Relaxed surfaces of Bi3GeS6 (Cmc21)

Miller indices refer to the conventional cell with roughly a = 11.1 Å, b = 14.0 Å, c = 6.7 Å. A slab's termination, or an adsorbate's site, needn't be the most stable one. Unless it was free, the lattice is the bulk crystal's, which may come from another functional.

A (131) slab with CO2H added as an adsorbate (12 Bi, 1 C, 4 Ge, 1 H, 2 O and 24 S atoms), relaxed in RPBE with the first 20 atoms held:
44
Lattice="11.333 0 0 -1.429 13.0668 0 0 0 21.3153" pbc="T T F"
S 7.981 3.594 6.214
S 0.016 5.491 6.161
S 5.584 11.527 6.165
S 5.115 1.549 6.693
Bi 3.215 11.889 7.032
Bi 7.66 0.975 7.109
S -0.156 12.239 7.07
Ge 9.928 4.294 7.191
S 5.657 6.424 7.199
Bi 3.044 6.86 7.366
S 9.596 8.73 7.69
S 10.685 2.226 7.988
Bi 6.805 8.858 8.143
Bi 2.125 1.752 8.285
S 3.869 9.303 8.402
Ge 10.037 10.876 8.376
S 3.158 4.348 8.532
Bi 5.884 3.954 8.558
S 7.874 11.619 8.771
S 8.904 5.12 9.164
S 1.379 7.346 9.571
S 2.407 12.693 9.582
S 7.15 1.507 9.913
Bi 10.081 7.153 10.346
S -0.615 10.648 10.566
S 7.234 8.264 10.674
Bi 10.291 2.918 10.788
Bi 2.903 9.696 10.796
Ge 5.587 0.196 10.932
S 1.678 2.441 10.852
Bi 2.59 5.509 11.116
S 5.485 4.811 11.165
Bi 8.257 11.379 11.375
S 5.039 11.265 11.5
S -0.181 5.221 12.033
Ge 6.072 6.812 12.236
S 10.336 0.614 12.413
S 3.774 7.752 12.352
Bi 2.036 0.534 12.634
S 4.691 1.123 12.759
H 3.56 2.887 13.815
C 1.872 2.197 14.411
O 2.856 3.135 14.459
O 0.951 2.181 15.184

A (131) slab with CO2H added as an adsorbate (12 Bi, 1 C, 4 Ge, 1 H, 2 O and 24 S atoms), relaxed in RPBE with the first 20 atoms held:
44
Lattice="11.333 0 0 -1.429 13.0668 0 0 0 21.3153" pbc="T T F"
S 4.771 1.287 6.143
Bi 2.315 0.537 6.248
S 10.012 0.635 6.43
S 3.585 7.643 6.386
Ge 5.906 6.797 6.551
S -0.339 5.255 6.681
S 5.183 11.32 7.316
Bi 7.959 11.452 7.375
S 5.373 4.777 7.619
Bi 2.542 5.306 7.565
Ge 5.696 0.208 7.92
S 1.519 2.378 7.917
Bi 10.108 2.966 8.027
Bi 2.462 9.516 7.996
S 7.131 8.156 8.144
Bi 10.036 7.314 8.27
S -0.435 10.554 8.342
S 7.19 1.55 8.96
S 1.378 7.24 9.108
S 2.445 12.66 9.164
S 8.846 5.23 9.746
S 7.972 11.721 9.979
Bi 5.811 4.33 10.216
S 3.094 4.425 10.336
S 3.81 9.362 10.279
Ge 10.045 10.769 10.39
Bi 2.059 1.462 10.513
Bi 6.746 9.066 10.635
S 10.679 2.281 10.708
S 9.499 8.715 11.161
Bi 3.137 7.002 11.4
Ge 9.662 4.132 11.58
Bi 7.545 0.944 11.693
S 5.746 6.613 11.679
Bi 3.203 11.814 11.847
S -0.171 12.137 11.768
S 5.068 1.348 12.321
S 5.64 11.391 12.548
S 7.876 3.533 12.739
S -0.255 5.57 12.71
C 0.418 4.387 13.886
O 0.138 3.211 13.991
O 1.332 5.038 14.67
H 1.668 4.368 15.299

A (130) slab with S2 beyond the crystal's formula (18 Bi, 6 Ge and 38 S atoms), relaxed in r2SCAN+rVV10:
62
Lattice="6.5848 0 0 0 17.9333 0 0 0 27.5242" pbc="T T F"
S 1.857 7.467 7.127
S 4.677 5.277 7.575
Bi 0.378 9.256 8.227
S 2.19 11.272 8.191
S 1.215 14.962 8.27
Bi 5.494 17.473 8.292
S 5.283 11.967 8.541
S 4.468 1.933 8.688
S 1.213 3.71 8.707
Ge 5.649 3.929 9.03
Bi 2.781 6.185 9.09
S 1.239 0.266 9.824
S 4.605 8.261 9.781
Bi 0.713 12.832 9.79
Ge 2.143 16.152 9.913
S 4.367 16.197 10.157
Bi 3.743 10.739 10.315
S 1.208 9.114 10.67
Bi 2.797 2.37 10.874
S 4.852 4.596 11.004
S 1.427 15.134 11.744
Bi 6.032 7.74 12.045
S 4.669 13.19 11.982
S 1.455 5.393 12.126
S 4.579 1.415 12.631
Bi 6.515 17.309 12.698
S 1.285 1.728 13.244
S 4.686 9.832 13.214
S 1.236 11.761 13.226
Bi 6.147 3.852 13.54
Ge 5.639 11.866 13.474
Bi 2.854 14.082 13.984
Ge 2.347 6.067 14.05
S 4.528 6.172 14.299
S 1.393 8.102 14.31
S 4.578 16.206 14.28
Bi 3.223 0.624 14.827
S 1.286 16.519 14.894
S 4.748 12.54 15.399
S 1.377 4.744 15.542
Bi 2.74 10.193 15.479
S 4.72 2.8 15.78
S 1.56 13.338 16.52
Bi 6.089 15.563 16.65
S 4.5 8.819 16.855
Bi 0.451 7.194 17.21
S 1.075 1.737 17.367
Ge 5.435 1.782 17.612
Bi 4.005 5.101 17.734
S 1.313 9.672 17.744
S 4.531 17.668 17.7
Bi 6.074 11.749 18.434
Ge 2.357 14.004 18.494
S 4.506 14.223 18.817
S 1.176 16 18.836
S 1.991 5.966 18.983
Bi 2.202 0.461 19.233
S 4.507 2.971 19.254
S 5.482 6.662 19.334
Bi 3.671 8.677 19.297
S 1.385 12.656 19.949
S 5.149 10.466 20.397

A (130) slab (18 Bi, 6 Ge and 36 S atoms), relaxed in r2SCAN+rVV10:
60
Lattice="6.5848 0 0 0 17.9333 0 0 0 28.0688" pbc="T T F"
Bi 3.224 5.771 7.772
S 4.805 15.622 7.881
S 1.719 7.804 8.293
Bi 0.232 1.967 8.792
S 4.887 3.696 8.951
S 1.301 14.097 9.051
S 4.774 12.189 9.278
Ge 5.698 14.194 9.319
S 1.561 4.202 9.401
Bi 5.649 6.323 9.582
Bi 3.143 16.404 9.75
S 4.695 0.623 10.169
Ge 2.525 8.606 10.228
S 1.416 10.541 10.285
S 4.703 8.784 10.351
S 1.397 0.953 10.884
Bi 3.314 2.987 11.044
Bi 2.862 12.65 11.006
S 4.836 15.065 11.274
S 1.495 7.295 11.726
S 4.595 5.364 12.18
Bi 6.132 17.706 12.419
S 1.515 15.579 12.454
Bi 6.488 9.746 12.738
S 4.542 11.629 13.006
S 1.259 4.014 13.428
S 4.741 2.034 13.55
Ge 5.678 4.07 13.707
S 1.317 11.929 13.698
Bi 2.763 6.667 13.981
Bi 6.055 13.72 14.087
S 4.609 8.458 14.371
Ge 2.386 16.317 14.362
S 1.449 0.42 14.519
S 4.552 16.373 14.641
S 1.25 8.758 15.063
Bi 3.196 10.641 15.331
Bi 2.839 2.682 15.65
S 4.808 4.808 15.615
S 1.303 15.023 15.889
S 4.787 13.092 16.343
S 1.544 5.322 16.795
Bi 0.022 17.4 17.024
Bi 6.155 7.738 17.062
S 4.69 1.501 17.185
S 1.41 11.603 17.718
S 4.709 9.846 17.784
Ge 5.817 11.781 17.841
S 1.402 1.831 17.9
Bi 6.436 3.983 18.319
Bi 2.356 14.064 18.487
S 4.854 16.185 18.667
Ge 2.406 6.193 18.75
S 1.482 8.198 18.791
S 4.593 6.29 19.017
S 1.595 16.691 19.118
Bi 3.524 0.487 19.277
S 5.011 12.583 19.776
S 1.512 4.765 20.188
Bi 6.516 14.616 20.297

A (130) slab with S4 beyond the crystal's formula (18 Bi, 6 Ge and 40 S atoms), relaxed in r2SCAN+rVV10:
64
Lattice="6.5848 0 0 0 17.9333 0 0 0 28.3496" pbc="T T F"
S 5.265 14.5 7.42
S 2.144 7.884 7.524
S 5.051 5.705 8.118
Bi 6.046 16.73 8.252
S 1.761 15.523 8.492
Bi 0.124 9.069 8.669
S 4.504 11.394 8.935
S 1.38 11.456 8.925
S 1.301 3.864 9.224
S 4.652 2.213 9.319
Bi 2.891 6.431 9.458
Ge 5.722 4.155 9.553
Bi 6.103 13.301 9.589
Ge 2.608 16.388 10.363
S 1.57 0.423 10.477
S 4.416 8.367 10.503
S 4.845 16.319 10.601
S 1.126 8.524 10.982
Bi 3.09 10.685 11.097
Bi 2.951 2.679 11.264
S 4.917 4.82 11.552
S 1.605 15.114 11.881
S 4.507 13.031 12.213
Bi 5.898 7.412 12.614
S 1.482 5.365 12.689
Bi 0.166 17.521 12.957
S 4.696 1.427 13.084
S 1.145 11.785 13.437
S 4.55 9.787 13.616
Ge 5.559 11.79 13.75
S 1.461 1.803 13.906
Bi 6.155 3.606 14.148
Bi 2.862 14.327 14.202
S 4.753 16.13 14.444
Ge 2.266 6.144 14.599
S 1.258 8.147 14.733
S 4.437 6.148 14.913
S 1.404 16.507 15.265
Bi 3.459 0.413 15.393
Bi 2.605 10.521 15.736
S 4.775 12.569 15.661
S 1.214 4.902 16.136
S 4.898 2.819 16.469
S 1.624 13.113 16.797
Bi 6.243 15.254 17.086
Bi 6.382 7.248 17.252
S 4.418 9.41 17.368
S 1.553 1.615 17.749
S 1.124 9.566 17.846
S 4.863 17.51 17.872
Ge 5.9 1.545 17.986
Bi 2.81 4.633 18.761
Ge 2.429 13.779 18.796
Bi 6.184 11.502 18.892
S 1.359 15.72 19.031
S 4.593 14.069 19.126
S 1.212 6.539 19.415
S 4.673 6.477 19.425
Bi 3.416 8.864 19.681
S 5.053 2.41 19.857
Bi 2.753 1.203 20.097
S 1.759 12.228 20.232
S 5.436 10.049 20.825
S 1.972 3.434 20.929

A (130) slab with Ge2S4 beyond the crystal's formula (18 Bi, 8 Ge and 40 S atoms), relaxed in r2SCAN+rVV10:
66
Lattice="6.5848 0 0 0 17.9333 0 0 0 30.5761" pbc="T T F"
Ge 2.758 16.145 6.953
S 5.004 16.202 7.273
S 1.656 0.348 7.366
Bi 2.593 2.35 8.717
S 1.641 14.971 8.767
Bi 6.469 17.074 9.158
S 1.611 5.28 9.552
S 4.74 1.483 9.816
S 4.669 9.865 10.533
S 1.276 11.704 10.494
S 1.331 1.719 10.849
Ge 5.679 11.826 10.763
Bi 6.319 3.965 11.092
Bi 2.652 14.41 11.083
S 4.777 16.033 11.282
Ge 2.495 6.151 11.382
S 4.657 6.323 11.551
S 1.422 8.127 11.552
Bi 3.478 0.467 12.115
S 1.432 16.41 12.196
Bi 2.813 10.274 12.328
S 4.971 12.577 12.797
S 1.392 4.888 12.944
S 4.734 2.828 13.253
Bi 6.115 15.191 13.654
S 1.554 13.105 13.906
Bi 6.49 7.413 13.965
S 4.564 9.241 14.338
S 1.328 1.449 14.573
S 4.679 17.517 14.635
Ge 5.739 1.559 14.798
S 1.303 9.512 14.955
Bi 6.072 11.414 15.169
Bi 2.779 4.065 15.407
S 4.595 5.967 15.621
Ge 2.447 13.92 15.778
S 1.386 15.895 15.941
S 4.62 14.03 16.004
S 1.272 6.239 16.238
Bi 3.198 8.067 16.611
S 4.847 2.374 16.67
Bi 2.823 0.288 16.922
S 1.442 12.651 17.323
S 4.684 10.591 17.632
S 1.679 2.902 17.779
Bi 6.106 5.205 18.248
S 4.724 17.002 18.38
Bi 0.185 15.012 18.461
S 4.714 7.353 19.024
S 1.365 9.157 19.025
Ge 5.788 9.328 19.194
S 1.484 17.38 19.294
Bi 5.944 1.069 19.493
Bi 3.027 11.514 19.484
S 4.623 13.76 19.727
Ge 2.386 3.653 19.813
S 1.377 5.614 20.044
S 4.569 3.775 20.082
S 1.447 13.996 20.76
S 4.903 10.2 21.024
Bi 3.177 16.339 21.418
S 4.933 0.509 21.809
Bi 5.886 13.129 21.859
S 4.948 15.131 23.21
S 1.712 17.211 23.303
Ge 6.051 17.267 23.623
